Relaxed point defects in Hf2MnSi2 (P4/mbm)

Each is one defect in a periodic cell, named by the atoms that it adds and removes. Nearby atoms may have rearranged, and its site needn't be the most stable one. Unless it was free, the lattice is the bulk crystal's, which may come from another functional.

One Hf vacancy (Hf23Mn12Si24, net moment 32.9 μB), relaxed in r2SCAN:
59
Lattice="-6.4909 6.4909 -3.8792 6.4909 6.4909 -3.8792 0 6.4909 -15.5168" pbc="T T T"
Hf 1.13 17.349 -21.342
Si -2.406 13.809 -19.407
Si 4.098 13.835 -19.375
Si 0.835 15.38 -19.392
Si -0.84 17.062 -19.403
Hf 1.13 10.872 -17.482
Hf -2.121 11.843 -17.459
Hf -1.151 15.102 -17.466
Hf 4.368 11.857 -17.449
Hf 2.121 14.107 -17.446
Mn 3.258 9.726 -15.558
Mn -0.009 12.992 -15.554
Si 0.859 8.917 -15.508
Mn -3.251 9.738 -15.528
Si -0.817 10.593 -15.501
Si -4.091 12.141 -15.518
Si -2.411 13.815 -15.519
Si 0.834 15.387 -15.521
Si 2.341 12.078 -15.438
Hf 2.104 7.607 -13.582
Hf -1.065 8.669 -13.577
Hf -5.37 10.868 -13.578
Hf -2.132 11.84 -13.572
Hf 4.365 11.854 -13.583
Si -2.417 7.319 -11.665
Si 0.849 8.911 -11.651
Si 2.329 12.064 -11.732
Mn -0.008 6.479 -11.622
Mn -3.258 9.728 -11.616
Mn 3.251 9.721 -11.611
Si -0.826 10.585 -11.648
Mn -0.014 12.99 -11.609
Hf -4.374 7.609 -9.703
Hf 2.108 7.614 -9.698
Hf -1.138 8.6 -9.706
Hf 5.367 8.587 -9.693
Hf 1.129 10.862 -9.676
Hf -2.12 11.85 -9.695
Si -0.842 4.082 -7.76
Si 2.402 5.647 -7.753
Mn -0.01 6.483 -7.758
Si -2.438 7.301 -7.758
Si 0.832 8.888 -7.759
Mn -3.251 9.729 -7.759
Mn 3.238 9.732 -7.762
Si -0.849 10.57 -7.755
Mn -0.002 12.975 -7.777
Si 4.077 7.332 -7.75
Hf 1.128 4.374 -5.813
Hf -2.136 5.351 -5.836
Hf -4.384 7.599 -5.833
Hf 2.115 7.621 -5.813
Hf -1.133 8.596 -5.831
Si 0.838 2.405 -3.882
Si -0.848 4.083 -3.889
Si -4.088 5.65 -3.882
Si 2.413 5.657 -3.878
Mn 0 6.485 -3.881
Hf -1.126 2.13 -1.925

One Mn vacancy (Hf24Mn11Si24, net moment 27.8 μB), relaxed in r2SCAN:
59
Lattice="-6.4909 6.4909 -3.8792 6.4909 6.4909 -3.8792 0 6.4909 -15.5168" pbc="T T T"
Hf 1.122 17.361 -21.343
Si -2.408 13.819 -19.395
Si 4.06 13.836 -19.397
Si 0.838 15.399 -19.398
Si -0.843 17.076 -19.397
Hf 1.14 10.867 -17.46
Hf -2.113 11.845 -17.456
Hf 4.381 11.862 -17.465
Hf 2.113 14.117 -17.455
Hf -1.138 15.101 -17.459
Si 0.854 8.925 -15.516
Mn -3.249 9.749 -15.52
Mn 3.255 9.743 -15.521
Si -0.837 10.579 -15.518
Si -4.091 12.144 -15.517
Si 2.414 12.144 -15.521
Mn 0.002 12.989 -15.527
Si -2.411 13.824 -15.52
Si 0.841 15.39 -15.518
Hf 2.112 7.616 -13.584
Hf -1.121 8.606 -13.585
Hf -5.366 10.872 -13.579
Hf 1.128 10.874 -13.574
Hf -2.115 11.849 -13.578
Hf 4.376 11.855 -13.576
Mn 0.001 6.495 -11.65
Si -2.402 7.337 -11.641
Si 0.846 8.9 -11.636
Mn -3.246 9.736 -11.638
Mn 3.246 9.737 -11.637
Si -0.846 10.573 -11.64
Si 2.402 12.136 -11.635
Mn -0.001 12.978 -11.625
Hf -4.376 7.618 -9.699
Hf 2.115 7.624 -9.697
Hf -1.128 8.599 -9.701
Hf 5.366 8.6 -9.696
Hf 1.121 10.866 -9.691
Hf -2.112 11.857 -9.691
Si -0.841 4.083 -7.757
Si 2.411 5.648 -7.755
Si -2.414 7.329 -7.754
Si 4.091 7.329 -7.758
Si 0.837 8.894 -7.757
Mn -3.255 9.73 -7.754
Mn 3.249 9.723 -7.755
Si -0.854 10.547 -7.759
Mn -0.002 6.483 -7.748
Hf 1.138 4.372 -5.816
Hf -2.113 5.355 -5.82
Hf -4.381 7.611 -5.81
Hf 2.113 7.628 -5.82
Hf -1.14 8.605 -5.815
Si 0.843 2.397 -3.878
Si -0.838 4.074 -3.877
Si -4.06 5.636 -3.878
Si 2.408 5.653 -3.88
Mn 0 6.491 -3.879
Hf -1.122 2.112 -1.932

One Si vacancy (Hf24Mn12Si23, net moment 30.7 μB), relaxed in r2SCAN:
59
Lattice="-6.4909 6.4909 -3.8792 6.4909 6.4909 -3.8792 0 6.4909 -15.5168" pbc="T T T"
Hf 1.123 17.351 -21.331
Mn 0.007 12.978 -19.369
Mn 6.49 12.979 -19.39
Si -2.394 13.787 -19.394
Si 4.097 13.826 -19.397
Si 0.837 15.383 -19.387
Si -0.865 17.066 -19.393
Hf 4.386 11.864 -17.466
Hf 2.134 14.115 -17.464
Hf -1.134 15.092 -17.454
Hf 1.147 10.876 -17.402
Hf -2.126 11.841 -17.443
Si 0.854 8.903 -15.517
Mn -3.246 9.732 -15.505
Mn 3.248 9.682 -15.521
Si -0.826 10.584 -15.512
Si -4.101 12.14 -15.514
Mn -0.049 12.983 -15.512
Si -2.435 13.833 -15.515
Si 0.847 15.363 -15.513
Hf 2.109 7.611 -13.586
Hf -1.128 8.607 -13.559
Hf -5.367 10.86 -13.574
Hf 1.149 10.88 -13.632
Hf -2.126 11.851 -13.584
Hf 4.381 11.865 -13.568
Mn 3.244 9.74 -11.66
Si 2.407 12.141 -11.66
Mn 0.002 12.989 -11.659
Mn -0.021 6.491 -11.641
Si -2.464 7.273 -11.64
Si 0.848 8.907 -11.649
Mn -3.243 9.717 -11.639
Si -0.83 10.589 -11.65
Hf -4.357 7.634 -9.677
Hf 2.107 7.621 -9.696
Hf -1.136 8.602 -9.721
Hf 5.358 8.612 -9.694
Hf 1.134 10.868 -9.71
Hf -2.113 11.85 -9.692
Si -0.837 4.081 -7.761
Si 2.404 5.644 -7.757
Mn -0.002 6.483 -7.763
Si -2.394 7.334 -7.755
Si 4.08 7.329 -7.756
Si 0.837 8.889 -7.757
Mn 3.253 9.733 -7.754
Si -0.841 10.567 -7.758
Mn -3.245 9.73 -7.742
Hf 1.137 4.375 -5.806
Hf -2.116 5.351 -5.826
Hf -4.376 7.607 -5.822
Hf 2.113 7.613 -5.807
Hf -1.125 8.595 -5.808
Si 0.849 2.418 -3.87
Si -0.827 4.094 -3.867
Si -4.092 5.637 -3.877
Si 2.411 5.646 -3.853
Hf -1.12 2.119 -1.945
